Relaxed crystal structures

MnFeAs (P-62m), relaxed in r2SCAN:
{"group": "P-62m", "cell": {"a": 6.389, "c": 3.328}, "sites": [["Mn", "3f", 0.3986, 0, 0], ["Fe", "3g", 0.7395, 0, 0.5], ["As", "1a", 0, 0, 0], ["As", "2d", "1/3", "2/3", 0.5]]}

W2MnFe3 (P63/mmc), relaxed in r2SCAN:
{"group": "P6_3/mmc", "cell": {"a": 4.704, "c": 7.861}, "sites": [["W", "4f", "1/3", "2/3", 0.0684], ["Mn", "2a", 0, 0, 0], ["Fe", "6h", 0.8274, 0.6548, 0.25]]}

TaMnFe (Cmcm), relaxed in r2SCAN:
{"group": "Cmcm", "cell": {"a": 4.826, "b": 8.47, "c": 7.936}, "sites": [["Ta", "8f", 0, 0.3333, 0.0616], ["Mn", "4a", 0, 0, 0], ["Mn", "4c", 0, 0.8315, 0.25], ["Fe", "8g", 0.2551, 0.0856, 0.25]]}

WMnFe (Imma), relaxed in r2SCAN:
{"group": "Imma", "cell": {"a": 4.737, "b": 4.723, "c": 6.779}, "sites": [["W", "4e", 0, 0.25, 0.6233], ["Mn", "4a", 0, 0, 0], ["Fe", "4c", 0.25, 0.25, 0.25]]}

Ta2MnFe (P4/mmm), relaxed in r2SCAN:
{"group": "P4/mmm", "cell": {"a": 3.057, "c": 6.08}, "sites": [["Mn", "1a", 0, 0, 0], ["Fe", "1b", 0, 0, 0.5], ["Ta", "2h", 0.5, 0.5, 0.2488]]}

W2MnFe (P4/mmm), relaxed in r2SCAN:
{"group": "P4/mmm", "cell": {"a": 3.025, "c": 6.031}, "sites": [["Mn", "1a", 0, 0, 0], ["Fe", "1b", 0, 0, 0.5], ["W", "2h", 0.5, 0.5, 0.252]]}

Ta3MnFe2 (P4/mmm), relaxed in r2SCAN:
{"group": "P4/mmm", "cell": {"a": 3.046, "c": 9.224}, "sites": [["Mn", "1a", 0, 0, 0], ["Fe", "2g", 0, 0, 0.3306], ["Ta", "2h", 0.5, 0.5, 0.165], ["Ta", "1d", 0.5, 0.5, 0.5]]}

Hf2MnFe (P4/mmm), relaxed in r2SCAN:
{"group": "P4/mmm", "cell": {"a": 3.183, "c": 6.45}, "sites": [["Mn", "1a", 0, 0, 0], ["Fe", "1b", 0, 0, 0.5], ["Hf", "2h", 0.5, 0.5, 0.2616]]}

Ce2MnFe3 (R-3m), relaxed in r2SCAN:
{"group": "R-3m", "cell": {"a": 5.161, "c": 13.168}, "sites": [["Mn", "3a", 0, 0, 0], ["Fe", "9d", 0.5, 0, 0.5], ["Ce", "6c", 0, 0, 0.3751]]}

Mn4SbAs (P4mm), relaxed in r2SCAN:
{"group": "P4mm", "cell": {"a": 4.02, "c": 6.442}, "sites": [["Mn", "2c", 0.5, 0, 0], ["Mn", "1a", 0, 0, 0.2923], ["Mn", "1b", 0.5, 0.5, 0.6613], ["As", "1b", 0.5, 0.5, 0.2529], ["Sb", "1a", 0, 0, 0.7117]]}

Ta3MnFe2 (P-3m1), relaxed in PBE:
{"group": "P-3m1", "cell": {"a": 4.332, "c": 5.303}, "sites": [["Mn", "1a", 0, 0, 0], ["Fe", "2d", "1/3", "2/3", 0.3327], ["Ta", "1b", 0, 0, 0.5], ["Ta", "2d", "1/3", "2/3", 0.8337]]}

Ta2Mn2Fe (I4/mmm), relaxed in r2SCAN:
{"group": "I4/mmm", "cell": {"a": 2.948, "c": 17.29}, "sites": [["Fe", "2a", 0, 0, 0], ["Mn", "4e", 0, 0, 0.2039], ["Ta", "4e", 0, 0, 0.4061]]}

Ta4MnFe3 (P4/mmm), relaxed in r2SCAN:
{"group": "P4/mmm", "cell": {"a": 4.323, "c": 6.109}, "sites": [["Mn", "1a", 0, 0, 0], ["Fe", "1c", 0.5, 0.5, 0], ["Fe", "1b", 0, 0, 0.5], ["Fe", "1d", 0.5, 0.5, 0.5], ["Ta", "4i", 0, 0.5, 0.2494]]}

Ta3Mn2Fe2As (P4mm), relaxed in r2SCAN:
{"group": "P4mm", "cell": {"a": 4.272, "c": 5.979}, "sites": [["Mn", "2c", 0.5, 0, 0.007], ["Fe", "2c", 0.5, 0, 0.4985], ["As", "1a", 0, 0, 0.2578], ["Ta", "1a", 0, 0, 0.7533], ["Ta", "1b", 0.5, 0.5, 0.2533], ["Ta", "1b", 0.5, 0.5, 0.7578]]}
